Relaxed point defects in Ag2CdSiTeS3 (Cm)

Each is one defect in a periodic cell, named by the atoms that it adds and removes. Nearby atoms may have rearranged, and its site needn't be the most stable one. Unless it was free, the lattice is the bulk crystal's, which may come from another functional.

Sb in place of one Te atom (Ag12Cd6S18SbSi6Te5, charge -1), loosely relaxed in r2SCAN:
48
Lattice="8.126 -3.9693 -5.8899 -8.3459 3.9693 -5.9562 8.236 7.9386 0.0332" pbc="T T T"
S 1.865 2.269 -10.392
S 5.96 6.231 -10.379
Si 1.738 3.99 -9.132
Cd 1.698 -0.007 -8.952
Cd 5.981 4.019 -9.042
Si 5.902 7.942 -9.028
S 4.087 0.016 -7.862
S 0.017 4.027 -7.885
S 4.088 7.932 -7.865
S 8.262 3.914 -7.849
Te -4.573 3.955 -7.496
Te 3.657 3.971 -7.488
Te 11.908 3.973 -7.468
Te -0.484 7.945 -7.468
Te 7.754 -0.009 -7.425
Sb 7.744 7.935 -7.323
Ag -0.057 2.279 -5.994
Ag 8.172 5.667 -5.965
Ag 8.187 -2.325 -5.853
Ag 4.056 -1.65 -5.934
Ag 4.059 1.654 -5.918
Ag 12.329 1.688 -5.895
Ag 8.179 2.304 -5.873
Ag -0.034 5.632 -5.911
Ag -4.144 6.262 -5.921
Ag 4.107 6.284 -5.934
Ag 4.114 9.554 -5.917
Ag -0.026 10.256 -5.89
S 6.043 -2.261 -4.467
S -2.139 2.283 -4.474
S -2.141 5.705 -4.456
S 1.993 6.181 -4.472
S 1.995 9.634 -4.476
S 1.959 1.726 -4.449
S 10.211 1.751 -4.445
S 6.059 2.229 -4.427
S 6.09 5.655 -4.44
S 10.186 6.222 -4.425
Si 1.848 -0.001 -3.176
Si -2.295 3.981 -3.176
Si 1.855 7.918 -3.209
Cd 6.099 7.94 -3.16
Cd 6.081 -0.056 -3.12
Cd 1.937 3.958 -3.109
Si 5.941 3.954 -3.148
Cd 10.174 3.985 -3.085
S 0.119 -0.003 -1.926
S 4.216 3.951 -1.898

Sb in place of one Te atom (Ag12Cd6S18SbSi6Te5, charge +1), relaxed in r2SCAN:
48
Lattice="8.126 -3.9693 -5.8899 -8.3459 3.9693 -5.9562 8.236 7.9386 0.0332" pbc="T T T"
S 1.903 2.217 -10.43
S 5.942 6.219 -10.399
Si 1.737 3.901 -9.137
Cd 5.898 3.987 -9.071
Si 5.882 7.924 -9.086
Cd 1.859 -0.003 -9.033
S -0.037 3.716 -7.889
S 4.167 0.041 -7.834
S 8.205 4.236 -7.849
S 4.153 7.9 -7.821
Te -4.573 3.984 -7.496
Te 3.615 3.962 -7.457
Te -0.434 7.91 -7.478
Te 7.82 0.033 -7.43
Te 11.85 3.962 -7.414
Sb 7.857 7.935 -7.374
Ag 8.125 2.467 -6.07
Ag -0.123 5.481 -6.11
Ag 4.12 9.6 -5.97
Ag 8.183 -2.31 -5.882
Ag 4.053 -1.636 -5.945
Ag 4.112 1.668 -5.887
Ag -0.044 2.302 -5.856
Ag -4.078 6.276 -5.927
Ag 3.97 6.268 -5.868
Ag -0.045 10.236 -5.905
Ag 12.2 1.636 -5.841
Ag 8.193 5.644 -5.805
S 6.069 -2.267 -4.462
S 6.137 2.259 -4.454
S -2.078 5.699 -4.467
S 1.843 6.255 -4.456
S 2.023 9.692 -4.505
S 1.989 1.723 -4.445
S 10.085 1.685 -4.417
S -2.161 2.243 -4.442
S 6.042 5.703 -4.433
S 10.225 6.217 -4.394
Si 1.842 0.007 -3.155
Cd 6.013 -0.01 -3.181
Si -2.234 3.985 -3.178
Si 5.983 3.968 -3.16
Si 1.855 8.005 -3.211
Cd 10.235 3.93 -3.072
Cd 1.999 4.009 -3.121
Cd 6.061 7.937 -3.067
S 0.111 -0.007 -1.908
S 4.266 3.96 -1.903

Sb in place of one Te atom (Ag24Cd12S36SbSi12Te11, atomic moments summing to 0.6 μB), relaxed in r2SCAN:
96
Lattice="12.4639 0 5.9728 -0.2199 -7.9386 -11.8462 -0.2199 7.9386 -11.8462" pbc="T T T"
Cd 1.56 0 -20.856
S 3.901 -0.005 -19.711
Te 7.552 0 -19.303
Ag 3.857 -1.646 -17.769
Ag 3.865 1.64 -17.774
Ag -0.255 -2.301 -17.739
Ag -0.253 2.304 -17.736
S 5.847 -2.257 -16.302
S 1.756 -1.715 -16.295
S 1.76 1.718 -16.295
S 5.848 2.249 -16.293
Cd 1.724 -3.986 -14.98
Si 1.617 0.002 -15.009
Cd 5.833 -0.006 -14.969
Si 9.872 -0.006 -14.964
Cd 1.729 3.986 -14.976
S 3.999 -3.971 -13.77
S -0.121 -0.002 -13.78
S 8.092 -0.015 -13.769
S 4.001 3.958 -13.764
Te 7.642 -3.974 -13.376
Te 3.529 0.001 -13.369
Te 7.64 3.965 -13.369
Sb 11.793 0.002 -13.263
Ag -0.15 1.66 -11.85
Ag -0.155 -6.291 -11.841
Ag 3.974 -5.636 -11.845
Ag 3.95 -2.321 -11.823
Ag -0.157 -1.658 -11.846
Ag 8.081 -1.655 -11.825
Ag 8.099 1.628 -11.843
Ag 3.956 2.316 -11.808
Ag 3.984 5.634 -11.85
Ag -0.149 6.293 -11.839
S 5.972 -6.225 -10.38
S 1.87 -5.691 -10.41
S 1.827 -2.259 -10.369
S 10.075 -2.255 -10.35
S 5.965 -1.724 -10.372
S 5.977 1.715 -10.375
S 1.831 2.259 -10.366
S 10.074 2.254 -10.352
S 1.877 5.693 -10.411
S 5.975 6.22 -10.377
Si 1.731 -4.001 -9.114
Cd 5.951 -3.981 -9.051
Si 9.956 -3.976 -9.066
Cd 1.843 -0.001 -9.057
Si 5.846 -0.003 -9.092
Si 1.735 4.003 -9.114
Cd 5.956 3.969 -9.056
Si 9.958 3.975 -9.068
Cd 10.075 0 -9.037
S -0.02 -4.059 -7.864
S -0.016 4.055 -7.863
S 8.226 -3.981 -7.825
S 4.117 -0.003 -7.848
S 8.229 3.971 -7.827
Te 3.64 -3.975 -7.464
Te 7.765 -0.002 -7.451
Te 3.646 3.978 -7.468
Te 11.876 -3.974 -7.427
Te 11.877 3.979 -7.428
Ag -0.051 -2.338 -5.969
Ag -0.058 2.346 -5.959
Ag 8.186 -5.636 -5.882
Ag 8.196 -2.316 -5.893
Ag 4.072 -1.659 -5.912
Ag 4.071 1.659 -5.918
Ag 8.195 2.312 -5.891
Ag 8.194 5.631 -5.888
S 6.075 -2.256 -4.453
S 1.945 -1.719 -4.483
S 1.943 1.719 -4.486
S 6.074 2.248 -4.454
S 10.188 -6.231 -4.431
S 10.198 -1.721 -4.424
S 10.199 1.715 -4.429
S 10.193 6.222 -4.433
Si 5.947 -3.972 -3.167
Si 1.826 0.001 -3.199
Si 5.946 3.967 -3.172
Cd 10.149 -3.987 -3.128
Cd 6.067 -0.004 -3.129
Si 10.07 -0.002 -3.145
Cd 10.154 3.978 -3.131
S 0.106 -0.001 -1.946
S 8.342 -0.008 -1.904
Te 3.749 0.001 -1.561
Te 11.99 0.004 -1.503
Ag 8.305 -1.664 0.033
Ag 8.306 1.651 0.031
S 10.313 -2.255 1.484
S 10.309 2.254 1.488
Si 6.069 -0.002 2.756
Cd 10.295 -0.003 2.81

Ga in place of one Si atom (Ag12Cd6GaS18Si5Te6, charge +1), relaxed in r2SCAN:
48
Lattice="8.126 -3.9693 -5.8899 -8.3459 3.9693 -5.9562 8.236 7.9386 0.0332" pbc="T T T"
S 6.073 6.304 -10.436
S 1.83 2.193 -10.338
Ga 5.467 0.451 -9.069
Si 1.717 3.933 -9.089
Cd 5.897 4.134 -9.088
Si 5.819 7.987 -9.133
Cd 1.671 0.066 -8.864
S 4.029 7.758 -8.01
Te 7.731 -0.259 -7.764
S 8.202 3.82 -7.849
S -0.001 3.945 -7.835
S 3.87 0.024 -7.634
Te -4.527 3.97 -7.466
Te 3.641 4.035 -7.472
Te -0.441 7.911 -7.527
Te 11.894 3.91 -7.4
Te 7.573 7.971 -7.331
Ag 3.359 9.411 -6.335
Ag 8.223 5.548 -6.009
Ag -4.275 6.382 -5.989
Ag 8.238 -2.308 -5.888
Ag 4.077 -1.751 -5.868
Ag 12.402 1.612 -5.853
Ag 4.117 1.806 -5.885
Ag -0.034 2.318 -5.866
Ag -0.032 5.61 -5.931
Ag 4.147 6.333 -5.86
Ag 0.151 10.122 -5.887
Ag 8.262 2.445 -5.811
S -2.202 5.993 -4.645
S 6.099 -2.195 -4.463
S 10.204 1.612 -4.52
S 6.125 2.226 -4.467
S 6.15 5.698 -4.471
S 1.977 6.233 -4.512
S 10.168 6.223 -4.451
S 2.008 1.677 -4.442
S 2.032 9.691 -4.286
S -1.537 2.454 -3.767
Cd 10.102 3.92 -3.256
Cd 2.082 3.978 -3.257
Si 1.887 -0.032 -3.155
Si 5.999 3.968 -3.2
Cd 6.091 0.004 -3.094
Si 1.861 7.876 -3.147
Cd 6.146 7.82 -2.96
S 4.26 3.996 -1.981
S 0.203 -0.076 -1.839

Ga in place of one Si atom (Ag24Cd12GaS36Si11Te12, charge -1), relaxed in r2SCAN:
96
Lattice="12.4639 0 5.9728 -0.2199 -7.9386 -11.8462 -0.2199 7.9386 -11.8462" pbc="T T T"
Cd 1.642 -0.004 -20.828
S 3.8 -0.002 -19.564
Te 7.607 0.005 -19.22
Ag -0.259 -2.325 -17.768
Ag -0.263 2.323 -17.76
Ag 3.842 -1.691 -17.725
Ag 3.846 1.688 -17.724
S 5.863 -2.266 -16.309
S 1.72 -1.723 -16.282
S 1.719 1.722 -16.283
S 5.863 2.265 -16.305
Cd 1.721 -3.979 -14.977
Si 1.604 0 -15.012
Cd 5.841 -0.002 -15.007
Si 9.856 0 -14.971
Cd 1.722 3.977 -14.976
S 4.002 -3.967 -13.78
S -0.125 -0.004 -13.765
S 8.105 -0.004 -13.753
S 4.002 3.962 -13.779
Te 7.665 -3.97 -13.382
Te 3.543 0.003 -13.392
Te 7.666 3.974 -13.382
Te 11.757 0.002 -13.323
Ag -0.134 -6.297 -11.836
Ag 3.962 -5.602 -11.825
Ag 3.97 -2.313 -11.834
Ag -0.144 -1.664 -11.836
Ag 8.085 -1.665 -11.813
Ag -0.141 1.663 -11.843
Ag 8.087 1.663 -11.819
Ag 3.966 2.315 -11.828
Ag 3.964 5.607 -11.831
Ag -0.139 6.3 -11.832
S 5.975 -6.13 -10.45
S 1.847 -5.691 -10.364
S 1.855 -2.253 -10.383
S 5.972 -1.715 -10.368
S 5.972 1.712 -10.371
S 1.854 2.248 -10.381
S 1.846 5.688 -10.368
S 5.974 6.129 -10.445
S 10.09 -2.252 -10.345
S 10.087 2.255 -10.344
Si 1.743 -3.971 -9.092
Cd 5.962 -4.007 -9.093
Si 9.964 -3.971 -9.058
Cd 1.845 -0.004 -9.06
Si 5.848 -0.001 -9.093
Si 1.742 3.969 -9.093
Cd 5.964 4.002 -9.094
Si 9.962 3.974 -9.057
Cd 10.07 0.001 -9.025
S 0.006 -3.964 -7.853
S 0.005 3.955 -7.855
S 8.235 -3.959 -7.824
S 4.12 -0.005 -7.848
S 8.235 3.956 -7.822
Te 3.665 -3.945 -7.467
Te 3.665 3.947 -7.47
Te 11.885 -3.979 -7.413
Te 7.761 0.004 -7.441
Te 11.884 3.983 -7.413
Ag 8.218 -5.622 -5.884
Ag -0.031 -2.317 -5.913
Ag 8.198 -2.318 -5.884
Ag 4.077 -1.65 -5.9
Ag 4.083 1.648 -5.906
Ag -0.032 2.315 -5.908
Ag 8.194 2.322 -5.878
Ag 8.221 5.63 -5.891
S 1.968 -1.714 -4.457
S 1.97 1.714 -4.46
S 10.221 -6.226 -4.409
S 6.08 -2.241 -4.437
S 10.205 -1.718 -4.426
S 10.204 1.717 -4.429
S 6.08 2.241 -4.434
S 10.22 6.225 -4.406
Si 5.959 -3.971 -3.165
Si 1.853 0.001 -3.168
Si 5.959 3.972 -3.166
Cd 10.2 -3.98 -3.103
Cd 6.07 -0.002 -3.083
Si 10.08 0 -3.144
Cd 10.198 3.976 -3.104
S 0.124 -0.002 -1.935
S 8.363 -0.004 -1.893
Te 3.752 0.004 -1.519
Te 12.002 0.001 -1.502
Ag 8.321 1.653 0.045
Ag 8.318 -1.654 0.054
S 10.33 -2.251 1.509
S 10.33 2.253 1.509
Ga 6.06 0.001 2.785
Cd 10.279 0.001 2.873

Ge in place of one Te atom (Ag12Cd6GeS18Si6Te5, charge -2), loosely relaxed in r2SCAN:
48
Lattice="8.126 -3.9693 -5.8899 -8.3459 3.9693 -5.9562 8.236 7.9386 0.0332" pbc="T T T"
S 1.87 2.297 -10.369
S 5.989 6.255 -10.344
Si 1.759 4.032 -9.15
Cd 6.024 4.061 -9.017
Si 5.995 7.964 -8.929
Cd 1.443 0.002 -8.783
S 4.038 0.027 -7.91
S 0.047 4.102 -7.888
S 4.082 7.961 -7.882
S 8.308 3.888 -7.823
Te -4.57 3.955 -7.505
Te 3.677 3.994 -7.495
Te 11.979 3.987 -7.504
Te -0.466 7.989 -7.485
Te 7.739 -0.033 -7.43
Ge 7.601 7.983 -7.266
Ag -0.051 2.187 -6.189
Ag 8.157 5.841 -6.157
Ag 4.145 6.331 -5.952
Ag 4.078 -1.612 -5.948
Ag 4.044 1.644 -5.95
Ag 12.39 1.729 -5.897
Ag 8.17 2.245 -5.861
Ag -0.017 5.711 -5.894
Ag -4.15 6.246 -5.907
Ag 4.132 9.526 -5.89
Ag -0.003 10.3 -5.857
Ag 8.194 -2.345 -5.813
S 1.939 1.741 -4.472
S 10.239 1.796 -4.462
S -2.094 2.33 -4.517
S 6.128 5.641 -4.473
S 2.026 6.157 -4.459
S 10.164 6.251 -4.469
S 6.042 -2.259 -4.449
S 6.04 2.228 -4.421
S -2.133 5.741 -4.439
S 2.01 9.629 -4.45
Cd 6.14 7.96 -3.261
Si 1.853 0.014 -3.201
Si -2.321 3.997 -3.181
Si 5.939 3.964 -3.151
Si 1.884 7.907 -3.211
Cd 6.106 -0.072 -3.109
Cd 1.933 3.936 -3.092
Cd 10.186 4.034 -3.103
S 0.129 0.012 -1.941
S 4.218 3.957 -1.887

Ge in place of one Te atom (Ag12Cd6GeS18Si6Te5), relaxed in r2SCAN:
48
Lattice="8.126 -3.9693 -5.8899 -8.3459 3.9693 -5.9562 8.236 7.9386 0.0332" pbc="T T T"
S 1.978 2.252 -10.462
S 5.888 6.201 -10.473
Cd 1.9 -0.021 -9.177
Si 1.729 3.869 -9.093
Si 5.886 7.887 -9.128
Cd 5.984 4.018 -9.038
S 4.158 0.026 -7.869
S 0.032 3.482 -7.782
S 8.245 4.573 -7.823
Ge 7.918 7.843 -7.846
S 4.174 7.862 -7.84
Te 3.662 3.958 -7.463
Te -0.445 7.925 -7.475
Te 7.815 0.092 -7.383
Te -4.486 3.989 -7.448
Te 11.837 3.995 -7.424
Ag 7.832 2.648 -6.29
Ag -0.261 5.437 -6.253
Ag -3.993 6.335 -5.959
Ag 4.296 9.557 -5.988
Ag 4.026 -1.61 -5.916
Ag 0.004 1.502 -5.922
Ag 4.088 1.652 -5.884
Ag -0.019 10.225 -5.871
Ag 8.217 -2.254 -5.833
Ag 12.066 1.711 -5.777
Ag 3.889 6.24 -5.811
Ag 8.11 6.592 -5.661
S 2.116 9.655 -4.611
S 6.058 -2.26 -4.463
S 9.953 1.646 -4.369
S 2.011 1.742 -4.363
S -2.054 2.244 -4.431
S 6.126 2.258 -4.426
S -2.045 5.717 -4.44
S 6.02 5.722 -4.443
S 1.746 6.295 -4.42
S 10.226 6.226 -4.313
Si -2.209 3.986 -3.172
Si 5.976 3.993 -3.159
Si 1.821 8.07 -3.215
Si 1.908 0.02 -3.079
Cd 6.142 -0.02 -3.111
Cd 10.235 3.885 -3.055
Cd 1.976 4.059 -3.093
Cd 6.084 7.949 -3.03
S 0.155 0.027 -1.852
S 4.255 4.026 -1.905

Ge in place of one Te atom (Ag12Cd6GeS18Si6Te5, charge -1, atomic moments summing to 0.6 μB), relaxed in r2SCAN:
48
Lattice="8.126 -3.9693 -5.8899 -8.3459 3.9693 -5.9562 8.236 7.9386 0.0332" pbc="T T T"
S 1.915 2.273 -10.431
S 5.909 6.228 -10.432
Cd 1.742 -0.024 -9.056
Si 1.722 3.943 -9.117
Si 5.914 7.933 -9.076
Cd 6.049 4.024 -9.043
S 4.113 0.031 -7.895
S 4.124 7.923 -7.881
S 0.058 3.733 -7.78
S 8.293 4.275 -7.801
Ge 7.811 7.906 -7.703
Te -4.503 3.993 -7.457
Te 3.689 3.967 -7.52
Te 11.885 3.966 -7.462
Te -0.46 7.971 -7.494
Te 7.784 0.008 -7.43
Ag 8.008 2.449 -6.127
Ag -0.045 5.597 -6.09
Ag 4.045 -1.649 -5.972
Ag 4.18 9.554 -5.969
Ag -0.048 1.658 -5.907
Ag 4.097 1.67 -5.929
Ag -4.067 6.316 -5.903
Ag 3.976 6.283 -5.942
Ag 8.192 -2.3 -5.82
Ag 12.171 1.695 -5.819
Ag -0.028 10.266 -5.848
Ag 8.049 6.586 -5.601
S 2.057 9.622 -4.553
S 6.031 -2.235 -4.474
S -2.118 2.266 -4.473
S -2.065 5.716 -4.463
S 1.885 6.207 -4.452
S 2.016 1.739 -4.406
S 10.036 1.71 -4.428
S 6.104 2.228 -4.418
S 5.991 5.677 -4.447
S 10.226 6.244 -4.368
Si -2.256 3.989 -3.196
Si 5.953 3.965 -3.156
Si 1.828 7.973 -3.217
Si 1.917 0.021 -3.116
Cd 6.161 -0.043 -3.086
Cd 10.199 3.938 -3.098
Cd 1.97 3.996 -3.098
Cd 6.117 7.949 -3.106
S 0.165 0.017 -1.89
S 4.239 3.976 -1.89

In in place of one Si atom (Ag12Cd6InS18Si5Te6, charge -1), relaxed in r2SCAN:
48
Lattice="8.126 -3.9693 -5.8899 -8.3459 3.9693 -5.9562 8.236 7.9386 0.0332" pbc="T T T"
S 5.953 6.257 -10.418
S 1.898 2.214 -10.324
Si 1.77 3.952 -9.08
Cd 5.97 4.006 -9.12
Si 5.82 7.942 -9.105
Cd 1.818 -0.024 -8.95
S 4.073 7.926 -7.9
S 0.029 3.961 -7.848
S 8.236 3.975 -7.85
S 3.897 0.002 -7.577
Te 11.908 3.936 -7.455
Te -4.603 3.974 -7.492
Te 3.703 3.996 -7.467
Te 7.698 7.886 -7.459
Te -0.46 7.984 -7.503
Te 7.934 0.008 -7.272
Ag 0.018 2.272 -5.974
Ag 0.031 5.651 -5.975
Ag -4.188 6.33 -5.981
Ag 4.047 9.553 -5.956
Ag 12.296 1.63 -5.896
Ag 8.238 2.385 -5.861
Ag 8.214 5.585 -5.896
Ag 4.069 6.311 -5.921
Ag -0.013 10.278 -5.898
Ag 8.24 -2.351 -5.835
Ag 4.078 -1.761 -5.831
Ag 4.085 1.752 -5.813
S -2.139 2.03 -4.654
S -2.121 5.909 -4.662
S 6.083 5.657 -4.484
S 1.983 6.229 -4.464
S 1.975 9.67 -4.451
S 6.1 -2.232 -4.429
S 1.946 1.745 -4.419
S 10.236 1.704 -4.402
S 6.124 2.237 -4.423
S 10.164 6.24 -4.411
Si 1.814 0.017 -3.157
In -2.285 3.973 -3.153
Si 5.974 3.97 -3.173
Si 1.851 7.946 -3.18
Cd 6.076 7.907 -3.183
Cd 6.072 0 -3.079
Cd 1.937 3.997 -3.1
Cd 10.154 3.976 -3.129
S 4.235 3.983 -1.966
S 0.086 0.005 -1.917

In in place of one Si atom (Ag12Cd6InS18Si5Te6, charge +1), loosely relaxed in r2SCAN:
48
Lattice="8.126 -3.9693 -5.8899 -8.3459 3.9693 -5.9562 8.236 7.9386 0.0332" pbc="T T T"
S 6.076 6.358 -10.464
S 1.859 2.142 -10.312
In 5.28 0.576 -9.104
Si 1.746 3.908 -9.099
Cd 5.955 4.195 -9.134
Si 5.787 8.007 -9.129
Cd 1.55 0.039 -8.808
S 3.982 7.751 -8.033
S 8.22 3.822 -7.85
Te 7.716 -0.292 -7.751
S 0.039 3.92 -7.829
S 3.679 -0.049 -7.484
Te -4.507 3.957 -7.468
Te 3.694 4.001 -7.501
Te -0.448 7.952 -7.535
Te 11.919 3.874 -7.405
Te 7.476 7.969 -7.274
Ag 3.32 9.407 -6.357
Ag 8.23 5.532 -6.004
Ag 0.086 5.638 -6.01
Ag -4.287 6.371 -6.012
Ag 8.278 -2.316 -5.881
Ag 12.409 1.579 -5.851
Ag 4.129 1.801 -5.854
Ag 0.006 2.307 -5.86
Ag 4.151 6.3 -5.894
Ag 0.188 10.136 -5.865
Ag 4.089 -1.853 -5.801
Ag 8.267 2.446 -5.809
S -2.116 6.145 -4.8
S 10.212 1.582 -4.531
S 6.138 2.227 -4.464
S 6.147 5.705 -4.482
S 2.009 6.232 -4.504
S 6.127 -2.171 -4.44
S 2.017 1.687 -4.414
S 10.155 6.233 -4.446
S 2.056 9.698 -4.267
S -1.524 2.432 -3.773
Cd 10.071 3.911 -3.29
Cd 2.046 3.986 -3.228
Si 5.992 3.98 -3.209
Si 1.889 -0.028 -3.143
Cd 6.117 0.023 -3.076
Si 1.883 7.876 -3.141
Cd 6.165 7.838 -2.98
S 4.251 3.998 -2.004
S 0.209 -0.084 -1.827

C in place of one S atom (Ag12CCd6S17Si6Te6, charge -2), loosely relaxed in r2SCAN:
48
Lattice="8.126 -3.9693 -5.8899 -8.3459 3.9693 -5.9562 8.236 7.9386 0.0332" pbc="T T T"
C 1.865 2.352 -10.262
S 5.966 6.184 -10.336
Cd 1.91 0.463 -9.201
Si 1.734 3.769 -9.245
Si 5.881 7.925 -9.066
Cd 5.925 3.882 -9.022
S 4.121 -0.1 -7.825
S 8.248 3.912 -7.834
S 0.058 4.005 -7.827
S 4.159 7.974 -7.796
Te -4.483 4.038 -7.538
Te 3.644 3.992 -7.452
Te 7.842 7.885 -7.477
Te -0.477 7.954 -7.456
Te 7.773 -0.094 -7.44
Te 11.911 3.89 -7.434
Ag 4.105 1.669 -5.982
Ag -0.072 2.275 -5.985
Ag 4.112 -1.757 -5.886
Ag 8.27 2.212 -5.919
Ag -0.116 5.627 -5.868
Ag 8.246 5.609 -5.914
Ag 4.121 6.239 -5.893
Ag -4.823 6.482 -5.935
Ag 4.037 9.714 -5.891
Ag 0.003 10.263 -5.876
Ag 12.285 1.542 -5.817
Ag 8.681 -2.201 -5.693
S 6.144 -2.306 -4.468
S 1.97 1.679 -4.487
S -2.139 2.206 -4.453
S 6.117 2.225 -4.462
S -2.253 5.626 -4.496
S 1.959 6.224 -4.475
S 10.197 1.733 -4.369
S 6.142 5.692 -4.429
S 10.22 6.179 -4.371
S 1.982 9.713 -4.371
Si 1.88 -0.011 -3.155
Cd 1.93 3.946 -3.151
Si 5.983 3.94 -3.187
Si -2.279 3.952 -3.18
Si 1.856 7.95 -3.19
Cd 6.192 -0.077 -3.107
Cd 10.212 3.903 -3.034
Cd 6.144 7.935 -3.049
S 4.236 3.958 -1.98
S 0.183 0.06 -1.86

C in place of one S atom (Ag12CCd6S17Si6Te6), loosely relaxed in r2SCAN:
48
Lattice="8.126 -3.9693 -5.8899 -8.3459 3.9693 -5.9562 8.236 7.9386 0.0332" pbc="T T T"
S 1.807 2.271 -10.411
S 6.032 6.182 -10.285
Si 1.728 3.953 -9.113
Cd 2.173 0.013 -9.033
Si 5.68 0.004 -8.983
Cd 6.091 3.934 -8.975
Si 5.916 7.933 -9.03
C 4.155 0.004 -7.98
S 0.019 3.984 -7.85
S 8.326 3.921 -7.716
S 4.202 7.825 -7.734
Te 7.733 -0.036 -7.457
Te -4.495 3.981 -7.507
Te -0.415 7.928 -7.45
Te 7.919 7.997 -7.513
Te 3.686 3.852 -7.449
Te 11.976 4.088 -7.423
Ag 3.604 -1.301 -6.413
Ag 3.597 1.305 -6.413
Ag -0.077 10.291 -5.963
Ag -0.111 2.301 -5.875
Ag -0.115 5.624 -5.856
Ag 8.243 5.752 -5.918
Ag -4.186 6.302 -5.947
Ag 4.03 9.598 -5.908
Ag 8.043 -2.289 -5.808
Ag 12.364 1.752 -5.799
Ag 8.096 2.168 -5.779
Ag 4.121 6.168 -5.812
S 2.023 1.746 -4.477
S 1.924 9.64 -4.452
S 5.931 -2.315 -4.43
S 10.214 1.737 -4.388
S -2.21 2.28 -4.444
S 5.953 2.299 -4.437
S -2.212 5.69 -4.412
S 6.171 5.71 -4.401
S 1.969 6.202 -4.408
S 10.295 6.19 -4.419
Si 1.945 0.009 -3.192
Cd 6.126 -0.009 -3.199
Si 1.858 7.947 -3.165
Si 6.008 3.971 -3.131
Cd 6.195 7.982 -3.129
Cd 1.985 3.957 -3.04
Cd 10.288 3.963 -3.017
S 0.219 0.049 -1.945
S 4.286 4.083 -1.848

C in place of one S atom (Ag12CCd6S17Si6Te6, charge -1, atomic moments summing to 0.6 μB), loosely relaxed in r2SCAN:
48
Lattice="8.126 -3.9693 -5.8899 -8.3459 3.9693 -5.9562 8.236 7.9386 0.0332" pbc="T T T"
S 1.816 2.281 -10.401
S 6.013 6.19 -10.296
Si 1.733 3.979 -9.119
Cd 2.226 0.018 -8.979
Si 5.669 0.007 -8.986
Cd 6.045 3.927 -8.985
Si 5.92 7.949 -9.049
C 4.195 0.003 -7.982
S 0.009 3.989 -7.866
S 8.313 3.931 -7.745
S 4.218 7.887 -7.744
Te 7.75 -0.019 -7.475
Te -4.536 3.979 -7.487
Te -0.422 7.929 -7.459
Te 7.928 7.988 -7.534
Te 3.654 3.912 -7.445
Te 11.922 4.027 -7.418
Ag 3.68 -1.382 -6.395
Ag 3.672 1.374 -6.39
Ag -0.055 2.295 -5.893
Ag -0.07 5.615 -5.872
Ag 8.247 5.738 -5.912
Ag -4.157 6.288 -5.908
Ag 4.074 9.619 -5.866
Ag -0.059 10.265 -5.929
Ag 8.071 -2.257 -5.83
Ag 12.36 1.732 -5.825
Ag 8.115 2.18 -5.816
Ag 4.133 6.192 -5.84
S 5.939 -2.303 -4.462
S 2.036 1.741 -4.458
S -2.159 2.281 -4.454
S 5.959 2.297 -4.473
S 10.217 1.762 -4.403
S -2.17 5.69 -4.433
S 6.162 5.711 -4.403
S 1.985 6.184 -4.425
S 10.287 6.198 -4.409
S 1.941 9.637 -4.448
Si 1.913 0.007 -3.185
Cd 6.095 -0.002 -3.213
Si 6.01 3.961 -3.152
Si 1.859 7.929 -3.179
Cd 6.154 7.993 -3.123
Cd 2 3.952 -3.045
Cd 10.303 3.982 -3.027
S 0.194 0.027 -1.926
S 4.304 4.027 -1.859

Co in place of one Si atom (Ag12Cd6CoS18Si5Te6, charge -1, atomic moments summing to 3.5 μB), loosely relaxed in r2SCAN:
48
Lattice="8.126 -3.9693 -5.8899 -8.3459 3.9693 -5.9562 8.236 7.9386 0.0332" pbc="T T T"
S 1.883 2.247 -10.362
S 5.972 6.225 -10.384
Cd 5.975 3.944 -9.089
Si 1.751 3.958 -9.081
Si 5.848 7.942 -9.111
Cd 1.895 -0.009 -8.988
S 4.109 7.917 -7.877
S 4.1 0.01 -7.819
S 0.025 3.97 -7.831
S 8.247 3.96 -7.802
Te -4.577 3.961 -7.475
Te 7.764 7.928 -7.489
Te -0.457 7.959 -7.512
Te 7.755 0.003 -7.417
Te 3.684 3.946 -7.448
Te 11.917 3.995 -7.415
Ag 8.229 -2.244 -5.87
Ag 4.025 -1.573 -5.92
Ag 4.03 1.581 -5.905
Ag 12.322 1.646 -5.904
Ag -0.063 2.257 -5.904
Ag 8.226 2.262 -5.89
Ag -0.055 5.676 -5.91
Ag 8.184 5.653 -5.9
Ag -4.111 6.327 -5.949
Ag 4.05 6.285 -5.918
Ag 4.121 9.536 -5.917
Ag -0.008 10.234 -5.903
S 6.059 -2.239 -4.456
S -2.16 2.15 -4.532
S 6.074 5.688 -4.457
S -2.149 5.788 -4.536
S 1.957 1.738 -4.414
S 10.229 1.711 -4.409
S 6.076 2.244 -4.449
S 1.97 6.217 -4.433
S 10.173 6.238 -4.397
S 1.983 9.65 -4.447
Co -2.273 3.97 -3.251
Si 5.965 3.97 -3.183
Si 1.852 7.939 -3.158
Cd 6.09 7.967 -3.158
Si 1.833 0.019 -3.139
Cd 6.085 -0.001 -3.091
Cd 10.181 3.97 -3.117
Cd 1.898 3.983 -3.038
S 0.11 0.017 -1.885
S 4.232 3.979 -1.949
